Relaxed surfaces of IrAu4Pd11Sb4Sn12 (Cm)

Miller indices refer to the conventional cell with roughly a = 14.3 Å, b = 8.3 Å, c = 11.3 Å, beta = 90.1°. A slab's termination, or an adsorbate's site, needn't be the most stable one. Unless it was free, the lattice is the bulk crystal's, which may come from another functional.

A (100) slab (8 Au, 2 Ir, 22 Pd, 8 Sb and 24 Sn atoms), relaxed in r2SCAN with the first 24 atoms held:
64
Lattice="8.269 0 0 0 11.2816 0 0 0 27.5192" pbc="T T F"
Pd 2.039 2.808 11.947
Pd 6.23 2.808 11.947
Pd 2.137 8.458 11.905
Pd 6.132 8.458 11.905
Pd 2.049 5.641 11.961
Pd 6.22 5.641 11.961
Au 2.042 11.265 11.956
Au 6.227 11.265 11.956
Sn 4.134 4.205 13.036
Sn 0 4.262 13.123
Sn 0 9.685 13.137
Sb 4.134 9.825 13.229
Sn 1.988 7.077 14.291
Sn 6.281 7.077 14.291
Sb 2.15 1.474 14.378
Sb 6.119 1.474 14.378
Pd 0 2.808 15.483
Pd 4.134 2.927 15.516
Pd 0 5.632 15.484
Au 4.134 5.646 15.508
Pd 4.134 8.364 15.509
Au 0 11.254 15.486
Ir 4.134 11.279 15.468
Pd 0 8.455 15.613
Sb 1.95 1.33 7.26
Sb 6.319 1.33 7.26
Sn 2.153 7.067 7.439
Sn 6.116 7.067 7.439
Pd 4.134 2.701 8.36
Pd 0 2.882 8.376
Pd 0 8.389 8.42
Au 4.134 11.215 8.376
Ir 0 0.102 8.522
Au 0 5.616 8.532
Pd 4.134 5.611 8.525
Pd 4.134 8.439 8.658
Sn 1.98 9.853 9.449
Sn 6.288 9.853 9.449
Sn 2.143 4.104 9.534
Sn 6.126 4.104 9.534
Sb 0 1.488 10.683
Sn 4.134 1.517 10.76
Sn 4.134 6.931 10.843
Sn 0 7.134 10.889
Sn 1.993 4.23 16.642
Sn 6.276 4.23 16.642
Sn 2.156 9.812 16.628
Sn 6.113 9.812 16.628
Sb 4.134 1.234 17.892
Sn 0 7.017 17.907
Sn 0 1.449 17.952
Sn 4.134 7.186 18.056
Pd 2.146 2.81 18.906
Pd 6.123 2.81 18.906
Pd 2.053 5.63 18.929
Pd 6.216 5.63 18.929
Pd 1.946 8.509 18.987
Pd 6.323 8.509 18.987
Au 2.036 11.273 19.146
Au 6.233 11.273 19.146
Sn 0 4.159 19.914
Sn 4.134 4.308 19.898
Sn 4.134 9.598 20.24
Sb 0 9.849 20.338

A (100) slab (8 Au, 2 Ir, 22 Pd, 8 Sb and 24 Sn atoms), relaxed in r2SCAN with the first 24 atoms held:
64
Lattice="8.269 0 0 0 11.2816 0 0 0 27.5489" pbc="T T F"
Ir 4.134 0.016 11.986
Pd 0 2.827 12.002
Pd 4.134 2.946 12.035
Pd 0 5.651 12.002
Au 4.134 5.665 12.026
Pd 4.134 8.383 12.027
Au 0 11.273 12.005
Pd 0 8.474 12.132
Sn 2.162 9.853 13.161
Sn 6.107 9.853 13.161
Sn 1.991 4.231 13.258
Sn 6.278 4.231 13.258
Sb 4.134 1.43 14.291
Sn 0 1.512 14.404
Sn 0 6.96 14.407
Sn 4.134 7.109 14.492
Pd 2.096 2.818 15.597
Pd 6.173 2.818 15.597
Pd 2.085 5.65 15.61
Pd 6.184 5.65 15.61
Pd 1.998 8.467 15.554
Pd 6.271 8.467 15.554
Au 2.092 11.274 15.606
Au 6.177 11.274 15.606
Sb 0 1.561 7.19
Sn 4.134 1.613 7.312
Sn 4.134 6.909 7.619
Sn 0 7.158 7.588
Au 1.97 0.003 8.373
Au 6.299 0.003 8.373
Pd 2.008 2.774 8.561
Pd 6.261 2.774 8.561
Pd 2.011 5.671 8.626
Pd 6.258 5.671 8.626
Pd 2.175 8.472 8.607
Pd 6.094 8.472 8.607
Sn 4.134 4.164 9.48
Sn 0 4.214 9.613
Sn 0 9.765 9.603
Sb 4.134 10.05 9.605
Sb 2.151 1.501 10.92
Sb 6.118 1.501 10.92
Sn 1.99 7.092 10.899
Sn 6.279 7.092 10.899
Sn 0 4.18 16.665
Sn 4.134 4.309 16.74
Sn 4.134 9.678 16.755
Sb 0 9.799 16.817
Sn 2.157 7.126 17.987
Sn 6.112 7.126 17.987
Sb 1.968 1.536 18.109
Sb 6.301 1.536 18.109
Ir 0 11.249 18.942
Pd 4.134 2.863 19.012
Au 4.134 0.056 19.054
Au 0 5.692 19.058
Pd 4.134 5.653 19.06
Pd 0 8.413 19.084
Pd 0 2.95 19.185
Pd 4.134 8.555 19.192
Sn 2.142 4.263 20.224
Sn 6.127 4.263 20.224
Sn 1.962 9.96 20.189
Sn 6.307 9.96 20.189

A (110) slab (8 Au, 2 Ir, 22 Pd, 8 Sb and 24 Sn atoms), relaxed in r2SCAN with the first 24 atoms held:
64
Lattice="8.2425 0 0 0.013 11.2816 0 0 0 27.5976" pbc="T T F"
Pd 0.031 2.814 11.959
Pd 4.151 2.903 12.038
Au 4.154 5.621 12.038
Pd 4.164 8.34 12.042
Ir 4.125 11.27 12.018
Au 0.025 0.007 12.066
Pd 0.04 5.631 12.063
Pd 0.026 8.464 12.065
Sb 2.186 9.795 13.188
Sb 6.117 9.854 13.174
Sn 2.022 4.193 13.284
Sn 6.285 4.175 13.275
Sn 4.14 1.434 14.313
Sn 0.024 1.587 14.425
Sn 0.018 7.011 14.418
Sn 4.146 7.055 14.51
Au 2.055 0.015 15.604
Au 6.219 0.009 15.6
Pd 2.059 5.638 15.603
Pd 6.226 5.634 15.608
Pd 2.062 8.462 15.602
Pd 6.223 8.466 15.592
Pd 2.168 2.815 15.668
Pd 6.13 2.817 15.656
Sn 0.036 1.506 7.266
Sn 4.171 1.68 7.289
Sn 4.164 6.986 7.576
Sn 0.048 7.099 7.569
Au 6.213 0.013 8.43
Au 2.119 11.277 8.377
Pd 2.05 2.769 8.585
Pd 6.292 2.777 8.597
Pd 2.086 5.645 8.584
Pd 6.247 5.653 8.578
Pd 2.153 8.46 8.592
Pd 6.182 8.459 8.593
Sn 4.171 4.179 9.515
Sn 0.041 4.254 9.632
Sn 0.049 9.849 9.579
Sb 4.171 9.927 9.658
Sn 6.125 1.444 10.924
Sb 2.177 1.46 10.915
Sn 6.3 7.043 10.877
Sn 2.011 7.051 10.876
Sn 0.028 4.159 16.673
Sn 4.14 4.332 16.718
Sn 4.139 9.762 16.796
Sb 0.029 9.754 16.868
Sn 2.158 7.15 18.01
Sn 6.123 7.201 18.041
Sn 1.978 1.41 18.109
Sb 6.252 1.47 18.12
Pd 4.105 2.85 18.954
Pd 4.15 5.657 19.029
Au 8.242 5.672 19.038
Ir 8.197 11.187 19.002
Pd 0.01 2.901 19.137
Au 4.131 0.062 19.205
Pd 0.066 8.405 19.187
Pd 4.105 8.581 19.202
Sn 2.142 4.236 20.145
Sn 6.114 4.226 20.179
Sb 6.32 9.866 20.308
Sb 1.941 10.046 20.311

A (20-1) slab (8 Au, 2 Ir, 22 Pd, 8 Sb and 24 Sn atoms), relaxed in r2SCAN with the first 28 atoms held:
64
Lattice="8.269 0 0 4.1345 13.3542 0 0 0 26.3678" pbc="T T F"
Sb 4.134 13.347 11.339
Sn 2.146 6.642 11.421
Sn 6.123 6.642 11.421
Sn 4.134 0.002 11.478
Pd 4.134 4.783 11.658
Au 8.269 4.782 11.686
Au 6.177 11.429 11.683
Au 10.361 11.429 11.683
Sn 4.134 9.463 11.838
Sn 2.143 2.912 11.962
Sn 6.126 2.912 11.962
Sb 8.269 9.533 11.99
Pd 8.269 7.08 13.138
Pd 2.039 0.468 13.184
Pd 6.23 0.468 13.184
Pd 4.134 7.101 13.275
Sn 4.134 4.606 14.39
Sn 8.269 4.686 14.541
Sb 6.285 11.397 14.527
Sb 10.253 11.397 14.527
Pd 2.049 2.856 14.708
Pd 6.22 2.856 14.708
Au 4.134 9.536 14.662
Ir 8.269 9.566 14.659
Sn 4.134 1.068 14.85
Sn 6.296 7.717 14.88
Sn 10.242 7.717 14.88
Sn 8.269 1.07 14.954
Sb 2.003 1.667 8.23
Sb 6.362 1.909 8.31
Sn 8.329 8.329 8.484
Sn 4.135 8.527 8.499
Au 4.208 0.049 8.618
Sn 7.971 4.776 8.674
Pd 6.209 6.71 8.716
Sn 5.887 11.519 8.673
Sn 10.652 11.512 8.703
Ir 8.262 0.103 8.775
Pd 2.17 6.645 8.754
Sn 4.376 4.904 8.866
Pd 2.043 4 9.499
Pd 8.263 10.881 9.601
Pd 4.281 2.413 10.104
Pd 6.207 9.068 10.181
Pd 10.332 9.073 10.179
Pd 8.139 2.462 10.286
Pd 6.084 5.325 16.101
Pd 4.135 11.975 16.104
Pd 2.175 5.308 16.181
Pd 8.286 11.959 16.364
Sb 8.203 9.399 17.314
Sn 1.978 2.879 17.43
Sn 6.356 2.94 17.456
Au 4.132 1.04 17.641
Pd 8.294 1.114 17.58
Sn 4.23 9.613 17.559
Au 6.176 7.713 17.72
Au 10.323 7.664 17.692
Sn 8.221 5.701 17.871
Sn 6.08 12.571 17.917
Sn 10.473 12.727 17.964
Sb 4.158 5.926 18.075
Pd 10.243 10.273 18.633
Pd 4.155 3.482 18.775

A (11-1) slab (8 Au, 2 Ir, 22 Pd, 8 Sb and 24 Sn atoms), relaxed in r2SCAN with the first 28 atoms held:
64
Lattice="8.2425 0 0 4.1077 13.3624 0 0 0 26.3725" pbc="T T F"
Sn 4.087 6.267 11.324
Sn 8.214 6.456 11.336
Sn 6.059 12.975 11.379
Sn 10.338 12.966 11.389
Pd 4.098 1.355 11.748
Pd 8.202 1.472 11.701
Pd 6.077 8.153 11.717
Pd 10.357 8.158 11.728
Sb 2.12 3.198 11.936
Sb 6.051 3.24 11.893
Sn 8.217 9.889 11.882
Sn 4.084 10.046 11.883
Au 2.002 5.759 13.173
Au 6.166 5.752 13.173
Pd 4.081 12.441 13.215
Au 8.195 12.419 13.199
Sn 8.195 1.504 14.466
Sn 4.08 1.591 14.52
Sb 6.219 8.279 14.47
Sn 10.161 8.271 14.481
Pd 4.073 10.006 14.636
Pd 1.996 3.364 14.69
Pd 6.157 3.362 14.679
Pd 8.193 10.123 14.655
Sn 4.075 5.117 15.005
Sn 6.064 11.879 15.017
Sn 10.327 11.86 15.018
Sb 8.205 5.191 15.077
Pd 8.089 8.808 7.598
Au 4.093 8.884 7.738
Sb 2.07 4.296 8.37
Sn 4.103 11.413 8.439
Sn 6.039 4.53 8.482
Sn 8.229 11.219 8.496
Pd 8.273 6.14 8.663
Pd 3.906 6.271 8.675
Pd 6.228 13.046 8.763
Pd 10.247 13.077 8.761
Sn 8.276 1.336 8.922
Sb 4.114 1.391 9.029
Sn 10.117 8.041 9.011
Sn 6.186 7.847 9.054
Ir 4.03 3.807 10.109
Pd 6.15 10.52 10.146
Au 8.223 3.832 10.184
Pd 10.283 10.553 10.163
Pd 1.952 0.978 16.223
Pd 6.197 0.981 16.229
Ir 8.161 7.618 16.182
Au 4.074 7.693 16.256
Sn 4.054 10.407 17.333
Sn 2.082 3.408 17.435
Sn 6.066 3.44 17.409
Sn 8.181 10.059 17.363
Pd 4.057 5.203 17.629
Pd 8.214 5.043 17.716
Pd 6.282 11.977 17.707
Pd 10.073 11.989 17.716
Sn 8.198 0.25 17.938
Sn 4.068 0.576 17.852
Sb 10.135 6.977 17.942
Sb 6.25 6.914 18.023
Au 6.026 9.422 18.876
Au 10.327 9.456 18.908
